Relaxed crystal structures

HfN2 (Pa-3), relaxed in r2SCAN:
{"group": "Pa-3", "cell": {"a": 5.113}, "sites": [["Hf", "4a", 0, 0, 0], ["N", "8c", 0.4142, 0.4142, 0.4142]]}

WN2 (Pa-3), relaxed in r2SCAN:
{"group": "Pa-3", "cell": {"a": 4.979}, "sites": [["W", "4a", 0, 0, 0], ["N", "8c", 0.3492, 0.3492, 0.3492]]}

OsS2 (Pa-3), relaxed in r2SCAN:
{"group": "Pa-3", "cell": {"a": 5.639}, "sites": [["Os", "4a", 0, 0, 0], ["S", "8c", 0.385, 0.385, 0.385]]}
